Relaxed structures: amorphous SiO2/HfO2 with an oxide layer of 75% B and 25% Mg

Each slab has the added oxide between SiO2 below and HfO2 above. Learned potentials melted, quenched and relaxed it. DFT then relaxed only its middle, for up to 12 steps.

A slab (B6Hf24Mg2O107Si24), relaxed in r2SCAN:
163
Lattice="10.5 0 0 0 10.5 0 0 0 29" pbc="T T F"
O 4.412 6.795 5.495
O 7.144 5.593 5.596
O 6.762 8.245 5.635
O 9.366 8.758 5.643
O 7.743 0.365 5.829
O 1.712 7.989 5.825
O 1.966 5.513 6.031
Si 6.051 6.814 6.01
O 9.973 4.476 6.077
Si 2.872 6.86 6.216
Si 7.913 9.271 6.224
O 7.751 3.126 6.374
Si 8.308 4.665 6.4
O 5.55 1.588 6.505
Si 0.274 8.526 6.463
Si 7.18 1.645 6.704
Si 0.908 4.649 6.937
O 0.64 10.018 6.954
O 3.124 0.401 7.055
O 1.903 3.441 7.46
Si 4.538 0.977 7.623
O 5.881 6.712 7.622
O 10.245 7.582 7.663
O 8.402 5.485 7.797
O 3.268 7.054 7.793
Si 1.796 0.036 7.925
O 7.734 9.245 7.872
O 4.245 4.676 7.998
O 7.498 1.3 8.282
O 0.429 5.288 8.369
Si 4.544 6.226 8.38
Si 9.655 6.299 8.448
Si 3.195 3.532 8.472
O 5.365 10.351 8.473
O 4.045 2.17 8.581
O 1.057 1.199 8.82
Si 6.973 10.341 8.831
O 2.264 9.379 8.971
O 2.414 3.325 9.921
O 4.426 6.311 10.001
O 9.812 6.759 9.998
Si 1.498 1.988 10.199
O 7.222 10.006 10.339
Si 2.154 9.62 10.588
O 2.076 0.701 11.022
O 0.281 2.586 11.091
O 1.926 6.404 11.065
Si 0.459 7.156 11.122
O 0.87 8.745 11.087
O 3.553 9.171 11.219
Si 3.52 6.164 11.366
O 7.754 7.699 11.615
Si 7.344 9.242 11.758
O 3.716 4.698 12.023
B 10.145 2.423 12.26
O 8.823 2.504 12.445
O 5.873 9.284 12.447
O 7.878 5.226 12.469
O 10.13 6.796 12.469
O 4.186 7.12 12.498
Si 4.367 8.724 12.533
Si 8.491 6.652 12.619
O 8.464 10.028 12.559
O 5.26 2.825 12.934
Mg 7.275 3.58 13.064
Si 3.892 3.732 13.282
O 2.615 2.76 13.428
O 0.253 1.893 13.467
B 5.548 1.632 13.641
O 6.842 1.35 13.776
Hf 8.804 0.892 13.913
O 3.744 9.3 13.907
O 8.3 7.173 14.202
O 4.544 0.998 14.26
Si 1.541 2.2 14.51
O 4.217 4.409 14.713
B 4.082 10.304 14.765
O 6.99 3.806 15.095
O 9.393 9.933 15.106
B 7.38 7.062 15.205
O 6.085 7.516 15.176
O 1.781 0.807 15.269
O 1.302 6.774 15.547
O 8.697 2.146 15.561
O 1.321 3.315 15.664
B 7.523 2.72 15.769
Mg 9.959 6.572 15.962
O 3.889 7.399 16.023
O 3.943 10.159 16.107
B 5.187 7.697 16.225
Hf 5.248 3.884 16.299
O 7.889 6.467 16.328
Si 2.405 7.08 16.611
O 6.57 2.256 16.71
Si 9.303 9.797 16.674
O 9.746 8.276 17.105
Hf 2.219 10.497 17.055
O 3.875 2.805 17.213
O 7.888 10.171 17.35
O 10.492 0.155 17.441
O 0.067 5.063 17.423
Hf 1.725 3.875 17.513
O 2.741 5.684 17.53
O 5.664 8.083 17.474
O 1.894 8.445 17.517
O 5.435 5.301 17.679
O 1.81 1.786 18.134
Hf 7.198 6.466 18.238
Hf 7.012 1.143 18.398
O 7.959 4.748 18.702
O 3.621 10.499 18.732
O 8.662 1.887 18.908
Hf 0.075 8.345 18.983
Hf 0.014 1.463 19.145
Hf 3.893 2.058 19.18
Hf 9.783 5.185 19.236
Hf 4.128 5.601 19.242
O 8.857 7.136 19.172
Hf 4.722 8.816 19.186
O 5.765 2.61 19.275
O 3.074 3.852 19.427
O 3.413 7.368 19.428
O 0.48 3.446 19.529
O 0.803 6.693 19.68
O 5.897 6.866 19.749
O 6.169 10.243 19.677
O 0.735 10.168 19.755
O 4.773 1.588 21.342
O 10.027 1.587 21.317
O 4.772 5.088 21.34
O 10.026 5.086 21.317
O 4.772 8.587 21.341
O 10.026 8.586 21.317
O 2.055 1.58 21.527
O 7.3 1.589 21.525
O 2.054 5.082 21.524
O 7.299 5.087 21.526
O 2.055 8.583 21.527
O 7.298 8.588 21.528
Hf 0.941 3.331 21.803
Hf 6.185 3.337 21.823
Hf 0.94 6.833 21.803
Hf 6.185 6.836 21.823
Hf 0.941 10.332 21.805
Hf 6.185 10.338 21.823
Hf 3.521 1.581 22.924
Hf 8.777 1.587 22.905
Hf 3.519 5.081 22.922
Hf 8.777 5.085 22.905
Hf 3.521 8.581 22.924
Hf 8.776 8.586 22.905
O 2.373 3.332 23.34
O 4.816 3.335 23.299
O 7.631 3.338 23.341
O 10.071 3.333 23.273
O 2.372 6.831 23.341
O 4.816 6.833 23.298
O 7.631 6.836 23.339
O 10.07 6.837 23.272
O 2.372 10.331 23.345
O 4.816 10.335 23.297
O 7.629 10.339 23.34
O 10.068 10.336 23.273

A slab (B6Hf24Mg2O107Si24), relaxed in r2SCAN:
163
Lattice="10.5 0 0 0 10.5 0 0 0 28" pbc="T T F"
O 4.008 6.889 5.022
O 1.86 5.415 5.149
O 0.987 2.714 5.16
O 1.375 8.033 5.206
O 0.278 0.039 5.353
O 5.607 4.732 5.393
O 6.736 7.254 5.407
Si 2.464 6.873 5.619
O 9.162 8.438 5.56
O 5.872 1.86 5.744
Si 5.41 6.345 5.717
Si 0.933 4.253 5.782
O 9.908 4.815 5.888
Si 0.179 8.973 5.859
Si 1.073 1.298 6.012
O 6.916 9.828 6.006
O 2.594 0.757 6.233
Si 6.163 3.413 6.21
O 7.766 3.491 6.229
Si 7.649 8.38 6.198
Si 6.219 0.589 6.74
Si 8.824 4.387 7.028
O 2.664 7.051 7.239
O 1.383 4.031 7.311
O 5.21 6.527 7.315
O 4.829 0.07 7.436
O 0.527 1.597 7.542
O 0.377 8.959 7.458
Si 3.307 0.58 7.688
O 5.564 3.476 7.711
O 8.032 5.595 7.708
O 7.77 8.082 7.808
O 7.292 1.156 7.853
Si 3.836 6.4 8.166
O 3.392 2.081 8.311
Si 0.557 3.048 8.29
O 9.531 3.603 8.268
O 3.46 4.846 8.289
Si 4.21 3.451 8.574
O 2.446 10.055 8.65
Si 7.863 6.825 8.792
Si 1.199 9.052 8.846
Si 7.557 0.983 9.449
O 3.996 7.279 9.467
O 1.283 7.537 9.453
O 9.157 7.054 9.732
O 9.122 0.818 9.785
O 1.171 2.838 9.757
O 6.601 6.818 9.826
O 0.37 5.175 9.979
O 0.54 9.738 10.119
O 6.855 10.15 10.105
O 4.534 3.589 10.203
O 7.061 2.278 10.321
Si 0.145 6.733 10.267
Si 5.192 7.225 10.547
Si 10.016 0.093 10.933
Si 1.017 4.006 10.871
O 5.103 8.694 11.233
Si 4.029 4.52 11.447
O 2.424 4.554 11.388
O 4.765 5.974 11.492
Si 6.215 9.837 11.583
O 0.241 1.22 11.84
O 0.271 6.849 11.888
O 9.257 9.585 11.909
Si 7.054 2.136 11.952
O 10.447 3.537 12.01
B 9.922 2.272 12.128
O 6.069 0.847 12.225
O 8.609 2.003 12.416
O 6.567 3.387 12.83
O 6.956 9.059 12.789
B 9.889 6.536 12.885
O 4.306 3.989 12.972
O 8.706 7.211 12.992
Si 8.504 8.815 13.091
B 5.506 3.716 13.62
O 10.047 5.562 13.822
O 1.807 4.782 14.094
B 0.501 4.633 14.366
O 8.938 9.335 14.544
O 3.129 2.211 14.705
O 5.478 3.856 14.957
O 10.392 3.822 15.258
Hf 3.28 4.121 15.262
Mg 8.916 5.502 15.593
O 4.491 0.448 15.747
B 3.869 1.619 15.672
B 9.213 8.675 15.729
O 9.478 7.37 15.848
O 2.058 4.627 16.748
O 4.04 2.534 16.793
O 7.164 5.359 16.82
O 4.477 5.337 16.895
O 9.302 9.454 16.865
O 6.831 8.662 16.977
O 1.619 1.713 17.087
O 6.628 1.767 17.11
O 1.371 8.859 17.146
O 9.582 1.794 17.17
O 4.348 8.61 17.226
Hf 5.848 3.632 17.279
O 9.904 5.271 17.292
Hf 5.664 10.342 17.308
Hf 0.396 3.429 17.367
Mg 0.356 7.097 17.414
Hf 5.686 7.013 17.489
Hf 0.457 0.114 17.555
Hf 3.009 1.836 18.629
Hf 8.19 1.778 18.598
Hf 3.065 5.189 18.56
Hf 8.418 5.34 18.642
O 1.944 6.837 18.576
Hf 2.856 8.674 18.561
Hf 8.259 8.782 18.605
O 7.203 3.633 18.755
O 7.152 10.48 18.806
O 4.462 0.234 18.879
O 1.865 3.519 18.941
O 7.121 7.001 18.882
O 1.936 0.049 18.964
O 4.523 3.56 18.986
O 9.633 7.199 19.013
O 9.674 0.003 19.108
O 9.665 3.512 19.079
O 4.446 6.889 19.081
O 3.282 1.789 20.722
O 8.533 1.793 20.711
O 3.282 5.289 20.722
O 8.536 5.295 20.708
O 3.278 8.796 20.723
O 8.532 8.803 20.708
O 0.564 1.794 20.913
O 5.81 1.791 20.916
O 0.565 5.291 20.91
O 5.81 5.294 20.908
O 0.561 8.795 20.915
O 5.808 8.794 20.909
Hf 4.694 0.042 21.205
Hf 9.948 0.045 21.195
Hf 4.697 3.542 21.202
Hf 9.95 3.542 21.193
Hf 4.696 7.043 21.203
Hf 9.951 7.043 21.191
Hf 2.034 1.79 22.308
Hf 7.288 1.791 22.298
Hf 2.033 5.288 22.306
Hf 7.287 5.294 22.293
Hf 2.032 8.792 22.309
Hf 7.285 8.794 22.294
O 0.886 0.043 22.729
O 3.33 0.041 22.683
O 6.14 0.04 22.727
O 8.581 0.045 22.671
O 0.886 3.543 22.729
O 3.33 3.538 22.678
O 6.141 3.546 22.724
O 8.581 3.544 22.664
O 0.888 7.04 22.724
O 3.331 7.041 22.678
O 6.142 7.045 22.722
O 8.583 7.046 22.661

A slab (B6Hf24Mg2O107Si24), relaxed in r2SCAN:
163
Lattice="10.5 0 0 0 10.5 0 0 0 29" pbc="T T F"
O 7.545 0.778 5.449
O 10.329 0.141 5.565
O 1.851 8.677 5.677
O 4.796 1.503 5.793
O 2.276 0.732 5.943
O 2.401 5.958 5.895
O 6.737 3.185 5.961
Si 8.825 0.057 6.177
Si 6.364 1.635 6.206
O 4.416 7.71 6.178
O 8.548 8.969 6.172
Si 2.773 7.508 6.33
Si 1.202 10.078 6.27
O 6.147 5.694 6.373
O 2.776 3.269 6.453
Si 3.366 1.736 6.56
O 0.393 4.509 6.909
Si 2.027 4.667 6.862
Si 6.69 4.343 7.073
O 9.346 6.672 7.113
Si 5.548 6.995 7.134
Si 8.456 7.984 7.438
O 8.212 4.478 7.616
O 6.854 7.806 7.646
O 8.913 0.657 7.709
Si 9.656 5.201 7.724
O 6.475 1.238 7.788
O 2.497 7.604 7.93
O 0.888 9.844 7.861
O 3.584 1.217 8.075
O 5.593 3.934 8.216
O 2.55 5.073 8.351
O 4.798 6.534 8.495
O 9.142 8.653 8.742
Si 7.773 1.135 8.771
Si 3.217 6.475 8.841
Si 0.05 9.358 9.163
O 10.115 5.268 9.272
Si 4.138 0.862 9.475
O 4.899 9.943 9.461
O 8.331 2.365 9.648
Si 5.424 3.588 9.794
O 5.233 1.993 9.922
O 7.353 0.075 9.958
O 4.039 4.219 10.295
O 3.07 6.823 10.417
O 2.98 0.833 10.595
O 0.487 9.599 10.585
O 6.694 4.005 10.713
Si 6.006 9.995 10.652
Si 0.065 4.844 10.772
O 1.458 3.979 10.978
Si 8.014 3.096 11.1
O 6.244 8.492 11.167
O 9.315 4.022 11.419
O 0.218 6.282 11.443
Si 3.009 3.957 11.53
O 5.177 0.32 11.898
Si 3.3 6.77 12.042
Si 3.665 1.023 12.059
O 3.534 2.632 12.319
O 7.727 2.205 12.414
B 5.757 8.225 12.421
O 3.257 5.21 12.511
O 4.697 7.397 12.59
O 2.083 7.471 12.818
Si 0.542 6.926 12.891
O 10.106 8.214 13.113
O 2.87 0.277 13.233
O 6.42 8.905 13.422
O 9.128 10.411 13.841
B 1.688 0.472 13.888
O 1.108 1.714 13.924
O 0.207 5.871 14.034
Hf 8.124 1.461 14.275
Si 10.136 9.257 14.325
O 9.619 2.951 14.395
B 5.892 9.622 14.444
O 1.112 9.927 14.533
Mg 9.217 4.878 14.601
B 0.416 2.606 14.671
O 4.651 9.234 14.951
O 6.547 0.169 15.058
O 7.353 4.951 15.427
O 1.096 3.196 15.724
O 9.833 8.47 15.726
O 6.969 2.561 15.794
B 7.31 3.807 16.201
O 6.474 7.792 16.158
O 8.882 1.027 16.292
Si 5.004 8.458 16.308
O 10.186 5.043 16.439
B 0.785 4.252 16.525
O 4.191 7.158 16.806
Hf 10.129 7.035 17.017
Hf 6.924 0.805 17.213
Hf 6.496 6.103 17.231
O 7.563 4.1 17.526
O 1.695 4.522 17.549
O 1.541 7.31 17.541
O 4.928 9.637 17.497
O 4.827 4.862 17.795
O 8.305 6.7 17.826
O 8.162 9.673 17.828
O 1.339 10.265 17.824
Hf 9.897 0.526 17.975
O 5.339 1.787 18.096
Hf 3.07 6.047 18.066
Mg 3.358 0.625 18.153
O 10.436 2.382 18.502
O 8.036 1.603 18.736
O 6.22 7.256 18.976
O 10.107 7.756 18.963
O 2.966 2.284 19.06
Hf 4.795 3.387 19.194
Hf 8.107 8.335 19.247
Hf 1.39 8.767 19.189
Hf 1.38 3.438 19.341
Hf 8.436 3.459 19.268
O 3.178 7.448 19.45
Hf 4.855 8.684 19.41
O 6.608 4.244 19.828
O 10.095 4.565 19.799
O 3.075 4.733 19.751
O 6.553 9.714 19.847
O 3.191 9.953 19.753
O 10.132 10.054 19.796
O 1.347 3.41 21.429
O 4.848 3.41 21.426
O 8.351 3.412 21.424
O 1.34 8.661 21.421
O 4.849 8.66 21.421
O 8.36 8.662 21.421
O 1.348 0.689 21.616
O 4.849 0.685 21.617
O 8.351 0.688 21.613
O 1.346 5.936 21.617
O 4.847 5.935 21.618
O 8.348 5.938 21.613
Hf 3.095 4.821 21.911
Hf 6.598 4.822 21.908
Hf 10.096 4.819 21.909
Hf 3.096 10.074 21.905
Hf 6.601 10.073 21.903
Hf 10.099 10.069 21.907
Hf 1.347 2.154 23.011
Hf 4.849 2.157 23.008
Hf 8.351 2.155 23.006
Hf 1.345 7.408 23.006
Hf 4.848 7.407 23.005
Hf 8.35 7.407 23.004
O 3.098 1.008 23.432
O 6.6 1.008 23.431
O 10.098 1.004 23.434
O 3.098 3.45 23.384
O 6.6 3.449 23.379
O 10.094 3.447 23.383
O 3.096 6.261 23.433
O 6.598 6.26 23.432
O 10.095 6.256 23.433
O 3.094 8.7 23.373
O 6.601 8.7 23.373
O 10.099 8.699 23.384

A slab (B6Hf24Mg2O107Si24), relaxed in r2SCAN:
163
Lattice="10.5 0 0 0 10.5 0 0 0 28" pbc="T T F"
O 3.939 5.173 5.032
O 6.318 6.711 5.009
O 8.316 8.392 5.187
O 9.181 1.003 5.329
O 1.421 1.264 5.263
O 1.202 4.577 5.327
O 3.978 0.631 5.464
O 8.992 4.563 5.526
O 10.44 6.802 5.535
O 5.67 9.144 5.496
O 0.269 9.429 5.464
O 6.534 1.057 5.688
Si 5.37 5.598 5.701
Si 0.126 0.5 5.846
Si 6.825 8.054 5.77
O 6.305 4.277 5.857
Si 2.709 4.539 5.92
Si 9.786 8.22 5.894
Si 10.389 5.257 6.008
Si 5.329 0.082 6.138
Si 2.78 1.459 6.132
O 3.137 3.019 6.217
Si 7.97 1.132 6.41
Si 7.769 4.099 6.515
O 8.038 2.604 7.046
O 4.993 6.322 7.101
O 2.613 5.385 7.304
O 7.034 8.044 7.399
O 0.086 0.824 7.459
O 9.595 8.329 7.509
O 8.042 10.459 7.522
O 2.591 0.856 7.633
O 10.423 5.112 7.642
O 5.168 0.045 7.761
O 7.86 4.992 7.865
Si 3.793 6.082 8.144
Si 8.206 8.943 8.088
Si 1.27 0.757 8.56
Si 9.235 4.966 8.735
O 3.37 7.388 8.947
O 4.361 4.776 8.969
Si 4.951 0.498 9.34
O 1.372 9.891 9.412
O 4.173 2.013 9.547
O 0.935 1.808 9.704
O 9.838 3.774 9.659
O 8.156 8.95 9.666
O 8.99 6.179 9.772
Si 3.8 3.578 9.9
O 4.281 9.63 10.024
O 2.2 3.904 10.055
O 6.307 0.72 10.172
Si 3.653 8.168 10.34
Si 0.712 3.252 10.359
Si 1.237 9.572 11.006
O 4.505 6.98 11.2
O 2.319 8.363 11.218
Si 8.661 8.953 11.198
O 4.47 4.128 11.33
O 10.264 9.047 11.305
Si 8.703 6.032 11.367
O 7.521 4.933 11.66
Si 6.728 0.744 11.777
O 8.264 7.517 11.845
O 8.001 10.214 11.927
O 1.671 0.305 11.961
O 7.292 2.262 12.025
O 0.504 3.308 11.959
Si 4.205 5.592 11.957
O 10.032 5.521 12.095
O 5.568 0.285 12.744
Si 7.512 3.684 12.733
B 10.321 4.321 12.8
B 1.309 0.807 13.202
O 3.392 5.492 13.255
O 9.004 3.751 13.468
Mg 2.418 3.811 13.734
O 0.197 0.382 13.843
O 6.344 3.997 13.81
Mg 5.181 9.261 13.779
O 2.151 1.689 13.864
O 6.322 7.762 13.887
O 0.628 4.547 13.968
O 3.374 8.755 14.199
B 2.169 8.426 14.323
O 0.933 8.217 14.449
B 7.389 7.536 14.611
O 7.66 6.249 15.205
O 8.313 8.404 15.183
Hf 10.101 9.708 15.349
Hf 9.895 4.137 15.498
O 2.889 3.521 15.552
Hf 6.324 4.732 15.635
Hf 1.946 1.654 15.967
O 8.774 0.467 16.138
O 8.053 3.651 16.215
O 4.592 5.696 16.171
O 0.335 2.708 16.313
B 4.251 6.975 16.547
O 1.149 10.381 16.498
O 5.104 7.994 16.703
O 9.909 5.627 16.872
O 5.652 3.433 17.035
O 2.927 7.104 16.97
O 10.019 8.416 16.993
Hf 8.393 7.166 17.05
Hf 3.6 4.011 17.321
O 3.364 1.878 17.38
O 5.892 0.062 17.477
O 7.096 5.688 17.683
Hf 7.914 0.192 17.798
O 7.395 8.645 18.133
Hf 7.617 3.82 18.158
O 1.941 4.642 18.162
B 2.84 7.199 18.335
Hf 5.392 8.863 18.534
Hf 5.029 1.649 18.633
O 7.154 1.92 18.604
Hf 0.293 5.389 18.757
Hf 0.218 8.828 18.764
O 1.59 7.253 18.881
O 9.375 3.903 19.059
O 9.53 7.139 19.099
O 3.989 7.314 19.075
O 9.443 10.345 19.113
O 4.29 3.449 19.205
O 4.194 10.397 19.239
O 0.204 1.78 20.843
O 5.455 1.781 20.845
O 0.205 5.289 20.84
O 5.455 5.286 20.844
O 0.206 8.787 20.842
O 5.455 8.787 20.844
O 2.927 1.79 21.038
O 8.177 1.791 21.038
O 2.928 5.289 21.039
O 8.176 5.29 21.037
O 2.927 8.789 21.037
O 8.179 8.788 21.038
Hf 4.043 0.039 21.327
Hf 9.293 0.04 21.325
Hf 4.042 3.54 21.331
Hf 9.29 3.541 21.327
Hf 4.042 7.041 21.328
Hf 9.293 7.039 21.325
Hf 1.457 1.787 22.427
Hf 6.707 1.787 22.429
Hf 1.456 5.288 22.426
Hf 6.707 5.289 22.429
Hf 1.457 8.788 22.427
Hf 6.709 8.788 22.428
O 0.163 0.039 22.799
O 5.415 0.04 22.8
O 0.164 3.541 22.796
O 5.414 3.538 22.802
O 0.163 7.041 22.799
O 5.414 7.042 22.8
O 2.604 0.039 22.851
O 7.855 0.038 22.851
O 2.604 3.538 22.855
O 7.855 3.54 22.854
O 2.604 7.038 22.852
O 7.856 7.037 22.853

A slab (B6Hf24Mg2O107Si24), relaxed in r2SCAN:
163
Lattice="10.5 0 0 0 10.5 0 0 0 29" pbc="T T F"
O 1.486 5.811 5.391
O 2.027 2.975 5.647
O 1.448 0.438 5.685
O 0.643 8.482 5.748
O 9.312 0.175 6.066
O 3.98 1.221 6.062
O 10.128 4.132 6.144
Si 1.259 4.335 6.104
O 6.756 0.891 6.228
Si 1.515 7.2 6.3
O 5.111 9.277 6.309
Si 0.287 9.986 6.307
Si 2.407 1.551 6.381
O 3.102 7.544 6.514
Si 5.26 0.381 6.633
Si 8.188 0.898 7.04
Si 4.492 8.036 7.192
O 7.865 5.227 7.321
O 8.543 2.497 7.367
Si 9.067 4.085 7.399
O 5.612 6.841 7.388
O 4.63 3.522 7.583
O 1.867 4.511 7.608
O 0.76 6.857 7.706
O 0.387 9.993 7.93
O 2.063 1.444 8.011
O 5.217 0.581 8.234
Si 6.961 6.324 8.186
O 8.077 10.421 8.385
Si 0.943 5.465 8.527
B 5.168 3.249 8.636
O 7.754 7.709 8.619
O 4.125 8.691 8.649
O 10.018 4.666 8.65
Si 0.948 0.635 8.931
Si 7.724 9.154 9.336
Si 4.861 9.972 9.342
O 10.259 1.651 9.414
O 6.696 5.521 9.593
O 5.819 3.067 9.765
O 6.243 9.398 9.918
O 1.669 5.731 9.952
O 8.4 3.486 10.223
O 1.51 10.344 10.187
Si 6.932 4.126 10.354
O 4.06 0.073 10.6
Si 9.334 2.204 10.629
O 8.624 9.165 10.708
O 8.196 1.178 11.153
Si 2.611 0.257 11.284
Si 2.321 5.659 11.461
O 2.415 1.846 11.579
O 3.855 5.319 11.686
O 10.341 2.473 11.853
O 6.576 4.262 11.946
Si 8.223 10.225 11.87
O 1.518 4.4 12.167
O 1.948 7.089 12.196
Si 1.342 2.817 12.336
O 2.353 9.767 12.519
O 6.757 9.94 12.546
Mg 4.692 4.284 13.049
B 7.231 3.941 13.13
O 9.255 10.3 13.112
Si 2.103 8.318 13.237
O 8.563 4.072 13.306
B 6.382 10.232 13.82
O 1.479 2.449 13.912
O 3.837 2.86 14.114
O 6.373 3.558 14.106
O 3.445 8.171 14.167
O 0.859 8.37 14.245
B 4.715 8.612 14.204
O 5.064 9.964 14.213
O 5.733 7.707 14.293
Si 8.874 0.387 14.593
O 7.226 0.312 14.715
O 9.297 1.937 14.717
B 2.586 2.739 14.652
Si 9.182 3.522 14.724
O 0.07 4.278 15.024
O 5.665 5.515 15.161
B 6.093 6.838 15.296
O 9.562 9.973 15.686
Mg 4.447 1.837 15.84
Si 6.41 4.153 15.818
O 8.098 3.978 15.88
O 2.584 2.734 16.029
Hf 10.463 8.271 16.003
O 1.695 6.403 16.104
Si 0.454 5.353 16.162
O 9.676 6.377 16.176
O 6.87 7.266 16.294
O 5.975 2.729 16.493
O 0.866 4.508 17.514
O 6.436 4.872 17.493
O 1.241 8.651 17.506
O 3.882 1.197 17.748
O 9.097 8.247 17.748
O 8.954 1.615 17.788
O 1.273 1.288 17.913
O 3.565 4.925 17.859
Hf 7.899 6.607 17.886
O 3.766 8.422 17.897
Hf 2.57 6.748 17.975
Hf 2.354 3.039 18.065
Hf 7.813 3.142 18.067
O 8.881 4.859 18.134
Hf 2.424 10.163 18.286
O 6.135 10.123 19.108
Hf 5.054 4.877 19.207
O 1.027 6.623 19.222
O 6.278 6.799 19.151
Hf 10.201 1.322 19.32
O 6.235 2.992 19.335
Hf 5.112 1.288 19.4
Hf 10.375 4.857 19.438
Hf 5.135 8.445 19.417
Hf 10.199 8.476 19.391
O 0.998 3.156 19.593
O 3.731 3.106 19.709
O 1.049 10.037 19.684
O 3.791 6.595 19.792
O 8.955 3.1 19.867
O 9.007 6.701 19.853
O 9.054 10.128 19.872
O 3.703 10.155 19.887
O 4.888 1.374 21.489
O 10.135 1.384 21.477
O 4.892 4.877 21.486
O 10.137 4.881 21.48
O 4.893 8.369 21.492
O 10.14 8.378 21.481
O 2.362 1.369 21.673
O 7.608 1.384 21.681
O 2.362 4.869 21.675
O 7.61 4.886 21.686
O 2.366 8.368 21.68
O 7.611 8.381 21.684
Hf 3.478 3.121 21.966
Hf 8.724 3.134 21.965
Hf 3.48 6.617 21.97
Hf 8.726 6.633 21.97
Hf 3.478 10.12 21.971
Hf 8.723 10.133 21.964
Hf 0.888 1.372 23.061
Hf 6.14 1.379 23.074
Hf 0.889 4.869 23.064
Hf 6.139 4.879 23.076
Hf 0.89 8.37 23.065
Hf 6.141 8.376 23.079
O 4.845 3.129 23.443
O 10.096 3.129 23.437
O 10.094 6.627 23.443
O 10.093 10.133 23.435
O 2.038 3.118 23.488
O 7.288 3.13 23.496
O 2.035 6.616 23.489
O 4.842 6.621 23.452
O 7.288 6.633 23.502
O 2.033 10.119 23.488
O 4.842 10.126 23.45
O 7.285 10.13 23.494

A slab (B6Hf24Mg2O107Si24), relaxed in r2SCAN:
163
Lattice="10.5 0 0 0 10.5 0 0 0 29" pbc="T T F"
O 3.78 10.468 5.426
O 1.109 0.936 5.505
O 9.047 0.356 5.715
O 6.567 9.819 5.685
O 8.426 7.992 5.843
Si 2.573 0.771 6.185
Si 8.095 9.594 6.217
Si 10.237 1.318 6.34
O 10.096 2.97 6.35
O 6.473 6.124 6.342
Si 5.128 10.182 6.35
O 3.135 2.263 6.524
O 8.878 5.301 6.589
Si 7.968 6.648 6.699
O 5.051 3.951 6.869
O 5.435 1.147 7.032
O 4.681 8.892 7.235
Si 4.541 2.48 7.32
Si 9.962 4.317 7.312
Si 5.628 5.337 7.492
O 0.673 5.413 7.591
O 2.347 10.496 7.621
O 8.275 9.634 7.83
O 10.433 0.871 7.894
O 2.32 7.533 8.01
O 4.578 6.407 8.1
Si 3.906 7.888 8.249
O 7.896 7.128 8.268
Si 0.96 6.769 8.485
O 10.276 7.886 8.473
Si 1.273 0.52 8.725
O 6.603 4.826 8.691
O 9.624 3.639 8.759
Si 8.754 8.41 8.781
O 4.354 2.448 8.927
O 1.71 2.062 9.019
Si 8.049 4.233 9.469
O 4.144 8.413 9.742
Si 2.988 2.609 9.814
O 1.278 6.339 10.012
O 1.383 10.223 10.13
O 2.593 4.081 10.278
O 8.488 8.741 10.321
O 7.677 3.022 10.472
O 8.449 5.41 10.523
O 6.102 9.835 10.777
Si 2.066 5.399 11.048
O 8.326 0.694 11.073
O 3.096 1.588 11.063
Si 4.797 8.954 11.094
Si 7.658 9.74 11.31
Si 2.3 0.23 11.398
O 6.019 5.417 11.52
O 3.426 6.008 11.671
Si 7.841 2.059 11.767
O 3.501 9.677 11.824
Si 7.581 5.577 11.898
O 5.25 7.886 12.187
O 1.025 5.218 12.27
Si 4.693 5.343 12.449
O 6.42 1.978 12.517
O 7.998 6.896 12.638
O 4.414 3.774 12.739
O 1.508 0.231 12.782
O 7.796 9.451 12.864
O 9.056 2.241 12.985
O 7.821 4.378 12.993
Si 5.116 2.449 13.386
B 4.879 7.611 13.491
O 4.135 1.206 13.573
Si 0.784 5.569 13.835
O 4.901 6.27 13.804
Mg 10.474 0.73 13.899
Si 8.811 3.594 13.979
O 0.052 7.086 13.969
Hf 3.184 10.045 14.119
Hf 8.4 8.03 14.174
O 10.191 4.38 14.271
B 0.56 8.358 14.348
O 4.524 8.631 14.303
O 10.047 9.3 14.441
O 1.833 8.626 14.53
O 5.576 2.909 14.86
O 1.928 5.315 14.868
O 1.198 1.74 15.079
O 8.284 3.13 15.409
O 8.3 6.361 15.478
O 7.06 8.758 15.472
B 2.289 1.647 15.864
Mg 1.109 3.896 15.903
O 3.057 0.451 16.025
O 2.696 2.794 16.521
Hf 6.515 3.15 16.493
B 7.644 6.106 16.591
B 6.463 8.303 16.558
O 6.699 7.03 17.115
O 7.714 4.912 17.352
O 5.644 9.042 17.398
O 0.117 4.647 17.537
O 5.226 1.706 17.62
O 5.275 4.383 17.622
O 0.004 1.886 17.747
O 7.672 1.938 17.69
O 0.592 8.346 17.798
Hf 4.059 10.327 17.867
B 1.884 7.895 18.05
Hf 9.191 3.318 18.133
O 2.89 8.826 18.07
Hf 3.782 3.137 18.222
O 2.146 6.592 18.37
O 2.903 1.191 18.784
O 8.047 9.361 18.864
O 2.236 3.633 19.309
Hf 6.497 5.232 19.332
Hf 1.007 5.263 19.251
Hf 6.403 8.339 19.349
Hf 9.817 8.63 19.253
Hf 1.043 1.656 19.376
Hf 6.478 1.731 19.369
O 7.687 6.775 19.535
O 7.618 3.481 19.599
O 5.324 10.352 19.669
O 5.144 6.745 19.814
O 5.074 3.14 19.868
O 10.275 3.344 19.861
O 10.308 6.763 19.9
O 0.001 10.42 19.857
O 1.087 1.58 21.491
O 6.34 1.58 21.496
O 1.09 5.076 21.489
O 6.339 5.082 21.497
O 1.089 8.577 21.49
O 6.343 8.577 21.495
O 3.814 1.583 21.692
O 9.06 1.581 21.684
O 3.813 5.084 21.691
O 9.062 5.084 21.683
O 3.812 8.584 21.692
O 9.064 8.581 21.684
Hf 4.929 3.334 21.981
Hf 10.177 3.332 21.97
Hf 4.926 6.835 21.983
Hf 10.178 6.832 21.971
Hf 4.928 10.333 21.984
Hf 10.177 10.333 21.972
Hf 2.341 1.581 23.077
Hf 7.594 1.58 23.078
Hf 2.34 5.08 23.077
Hf 7.596 5.082 23.078
Hf 2.339 8.581 23.078
Hf 7.596 8.579 23.078
O 1.047 3.332 23.445
O 1.047 6.832 23.445
O 1.048 10.331 23.445
O 3.489 3.332 23.505
O 6.301 3.334 23.453
O 8.742 3.332 23.497
O 3.486 6.832 23.506
O 6.3 6.837 23.453
O 8.744 6.83 23.501
O 3.488 10.333 23.508
O 6.302 10.331 23.453
O 8.743 10.331 23.5
